Relaxed surfaces of Fe2AlPt3 (P21/m)

Miller indices refer to the conventional cell with roughly a = 4.6 Å, b = 5.5 Å, c = 6.6 Å, beta = 93.9°. A slab's termination, or an adsorbate's site, needn't be the most stable one. Unless it was free, the lattice is the bulk crystal's, which may come from another functional.

A (001) slab (4 Al, 8 Fe and 12 Pt atoms, net moment 27.4 μB), relaxed in RPBE:
24
Lattice="4.6113 0 0 0 5.6584 0 0 0 25.5371" pbc="T T F"
Fe 1.275 1.415 7.222
Pt 3.64 2.837 7.24
Al 1.302 4.244 7.174
Pt 3.64 5.651 7.24
Pt 1.796 0.005 9.407
Fe 4.16 1.415 9.399
Pt 1.796 2.824 9.407
Fe 4.096 4.244 9.501
Fe 2.594 4.244 11.486
Al 2.532 1.415 11.585
Pt 0.258 0.001 11.758
Pt 0.258 2.828 11.758
Pt 2.819 2.83 13.779
Pt 2.819 5.657 13.779
Al 0.544 4.244 13.952
Fe 0.482 1.415 14.051
Fe 3.592 1.415 16.036
Pt 1.28 2.834 16.131
Fe 3.528 4.244 16.138
Pt 1.28 5.654 16.131
Pt 4.047 0.008 18.297
Pt 4.047 2.821 18.297
Fe 1.802 4.244 18.316
Al 1.775 1.415 18.363

A (001) slab with O added as an adsorbate (8 Al, 16 Fe, 1 O and 24 Pt atoms, net moment 55.3 μB), relaxed in RPBE with the first 24 atoms held:
49
Lattice="4.6113 5.6584 0 -4.6113 5.6584 0 0 0 25.5371" pbc="T T F"
Al -3.31 4.244 5.924
Al 1.302 4.244 5.924
Pt -0.971 2.837 5.99
Pt -0.971 5.651 5.99
Pt 3.64 5.651 5.99
Fe -3.336 7.073 5.972
Fe 1.275 7.073 5.972
Pt -0.971 8.495 5.99
Fe -0.451 1.415 8.149
Fe -0.451 7.073 8.149
Pt 1.796 2.824 8.157
Pt -2.815 5.663 8.157
Pt 1.796 5.663 8.157
Pt 1.796 8.483 8.157
Fe -0.516 4.244 8.251
Fe -0.516 9.902 8.251
Fe -2.017 4.244 10.236
Fe 2.594 4.244 10.236
Al -2.079 7.073 10.335
Al 2.532 7.073 10.335
Pt 0.258 2.828 10.508
Pt -4.354 5.659 10.508
Pt 0.258 5.659 10.508
Pt 0.258 8.487 10.508
Pt -1.785 2.83 12.537
Pt -1.779 5.657 12.532
Pt 2.83 5.662 12.529
Pt -1.788 8.493 12.539
Al 0.551 4.247 12.702
Al 0.564 9.902 12.703
Fe 0.492 1.406 12.808
Fe 0.499 7.083 12.792
Fe -1.011 1.427 14.808
Fe -1.01 7.071 14.762
Pt 1.276 2.836 14.875
Fe -1.077 4.188 14.905
Pt -3.296 5.636 14.892
Pt 1.278 5.656 14.862
Pt 1.285 8.481 14.918
Fe -1.072 9.93 14.853
Pt -0.526 5.693 17.024
Pt 4.081 5.657 17.021
Pt -0.646 8.486 16.999
Pt -0.336 2.828 17.097
Fe -2.789 4.229 17.148
Fe 1.835 4.296 17.059
Al -2.801 7.051 17.096
Al 1.741 7.031 17.206
O 2.37 8.405 18.207

A (001) slab (8 Al, 16 Fe and 24 Pt atoms, net moment 55.4 μB), relaxed in RPBE with the first 24 atoms held:
48
Lattice="4.6113 5.6584 0 -4.6113 5.6584 0 0 0 25.5371" pbc="T T F"
Al -3.31 4.244 5.924
Al 1.302 4.244 5.924
Pt -0.971 2.837 5.99
Pt -0.971 5.651 5.99
Pt 3.64 5.651 5.99
Fe -3.336 7.073 5.972
Fe 1.275 7.073 5.972
Pt -0.971 8.495 5.99
Fe -0.451 1.415 8.149
Fe -0.451 7.073 8.149
Pt 1.796 2.824 8.157
Pt -2.815 5.663 8.157
Pt 1.796 5.663 8.157
Pt 1.796 8.483 8.157
Fe -0.516 4.244 8.251
Fe -0.516 9.902 8.251
Fe -2.017 4.244 10.236
Fe 2.594 4.244 10.236
Al -2.079 7.073 10.335
Al 2.532 7.073 10.335
Pt 0.258 2.828 10.508
Pt -4.354 5.659 10.508
Pt 0.258 5.659 10.508
Pt 0.258 8.487 10.508
Pt -1.786 2.83 12.532
Pt -1.786 5.657 12.532
Pt 2.825 5.657 12.532
Pt -1.787 8.489 12.532
Al 0.551 4.244 12.706
Al 0.553 9.902 12.703
Fe 0.491 1.415 12.803
Fe 0.49 7.072 12.804
Fe -1.017 1.413 14.785
Fe -1.017 7.074 14.786
Pt 1.282 2.835 14.889
Fe -1.08 4.245 14.887
Pt -3.328 5.652 14.886
Pt 1.284 5.652 14.889
Pt 1.284 8.492 14.888
Fe -1.077 9.9 14.881
Pt -0.579 2.821 17.047
Pt -0.578 5.667 17.047
Pt 4.031 5.665 17.044
Pt -0.581 8.48 17.045
Fe -2.828 4.245 17.076
Fe 1.781 4.244 17.084
Al -2.853 7.072 17.119
Al 1.758 7.074 17.121
